Relaxed structures from a DFT study of BCl3 adsorbed on hydroxylated bixbyite Y2O3(111), with 3.1 bridging OH per nm²

They can include metastable forms and reference structures, such as a clean host or a free molecule. Learned potentials proposed many of the starting structures, and made any amorphous part.

A slab (BCl3H12O78Y48), relaxed in r2SCAN+rVV10 with the first 49 atoms held:
142
Lattice="14.9658 0 0 -7.4829 12.9608 0 0 0 32" pbc="T T F"
H -1.825 3.313 5.002
H 5.525 9.718 5.001
H -3.696 12.884 5
H 0.259 6.599 5.153
H -1.896 9.438 5.152
H 1.629 9.884 5.155
O -1.912 3.443 5.949
O 5.454 9.578 5.948
O -3.539 12.895 5.947
O 0.044 6.606 6.089
O -1.782 9.615 6.089
O 1.737 9.692 6.09
O 3.625 6.319 6.573
O -3.821 6.657 6.573
O 0.195 12.936 6.573
O 10.947 0.073 6.771
O 9.253 3.142 6.771
O 2.075 3.438 6.77
O 5.58 3.372 6.772
O 7.615 6.438 6.772
O 9.425 9.44 6.77
Y -1.958 5.545 7.085
Y 3.656 8.487 7.086
Y -1.699 11.879 7.085
Y 3.739 2.058 7.239
Y 7.326 2.067 7.162
Y 11.31 2.204 7.24
Y 9.509 5.306 7.162
Y 5.612 5.577 7.162
Y 7.397 8.688 7.24
Y 1.765 5.472 7.426
Y -0.001 8.637 7.362
Y -3.624 8.691 7.426
Y 1.857 11.748 7.427
Y 0.221 2.395 7.503
Y -5.519 11.567 7.505
Y 5.295 11.95 7.504
O 1.839 0.818 7.775
O 13.335 1.179 7.775
O 7.274 10.954 7.776
O 5.481 0.798 8.087
O 11.531 4.343 8.086
O -0.264 4.528 8.118
O 5.435 7.81 8.087
O 3.69 10.464 8.118
O -3.429 10.92 8.118
O -1.657 7.545 8.301
O 1.773 7.75 8.301
O -0.12 10.617 8.302
O 7.559 2.32 9.311
O 5.68 5.238 9.319
O 9.164 5.389 9.306
O 11.02 1.923 9.474
O 3.638 2.457 9.49
O 7.783 8.584 9.469
O -4.037 8.607 9.637
O 1.986 12.145 9.644
O 0.231 2.15 9.73
O 2.058 5.162 9.658
O -5.733 11.681 9.724
O 5.497 12.076 9.73
Y 2.102 0.943 10.095
Y 13.092 1.343 10.108
Y 7.261 10.67 10.077
Y 5.609 1.347 10.191
Y 10.989 4.186 10.188
Y 5.839 7.417 10.19
Y 0.001 4.332 10.326
Y -3.737 10.783 10.319
Y 3.715 10.798 10.325
Y 7.474 4.318 10.368
Y 9.122 1.216 10.484
Y 3.968 4.454 10.538
Y 9.348 7.293 10.477
Y -2.098 7.682 10.534
Y 0.213 10.936 10.532
Y 1.895 7.287 10.571
O -0.211 6.501 10.921
O 1.956 9.514 10.935
O -1.755 9.902 10.914
O 4.023 0.012 10.993
O 12.929 3.464 10.999
O 5.499 9.472 10.989
O 7.179 0.063 11.184
O 11.312 6.192 11.172
O 3.976 6.709 11.243
O 5.761 3.234 11.416
O 9.265 3.388 11.39
O 7.398 6.338 11.379
O 13.178 0.844 12.337
O 1.637 1.082 12.324
O 7.635 10.996 12.329
O 0.281 4.111 12.51
O -4.047 10.644 12.525
O 3.766 11.105 12.537
O 9.529 0.822 12.576
O 9.477 7.844 12.577
O 3.39 4.327 12.687
O 0.183 10.647 12.84
O 1.708 7.416 12.895
O -1.845 7.803 12.851
Y 5.734 9.971 13.125
Y -1.761 3.149 13.208
Y -0.236 6.248 13.174
Y 2.104 9.685 13.191
Y -1.977 10.002 13.162
Y -3.859 12.876 13.2
Y -0.003 0.009 13.292
Y -3.749 6.575 13.414
Y 0.081 12.908 13.428
Y 1.915 2.981 13.538
Y 9.356 3.054 13.544
Y 3.679 6.364 13.513
Y 7.649 6.58 13.53
Y 11.303 0.142 13.574
Y 5.461 3.307 13.573
Y 9.202 9.72 13.582
O -2.101 5.183 13.804
O 7.35 2.184 13.924
O 9.385 5.265 13.904
O 5.744 5.484 13.874
O 4.115 8.682 13.932
O -1.948 12.137 13.863
O 3.813 1.936 14.043
O 11.349 2.306 14.073
O 7.266 8.698 14.053
O -0.067 1.98 14.532
O 5.756 11.908 14.544
O -5.696 11.979 14.549
O -3.909 8.721 14.693
O 2.006 11.987 14.663
H 4.112 8.374 14.86
Cl 1.332 5.008 15.28
H -0.186 2.172 15.467
H 5.862 11.697 15.476
H -5.574 12.176 15.482
H -3.73 8.724 15.637
H 1.916 11.719 15.581
O 3.526 7.058 15.807
Cl 1.354 8.806 15.928
B 2.594 7.482 16.565
Cl 2.265 7.115 18.262
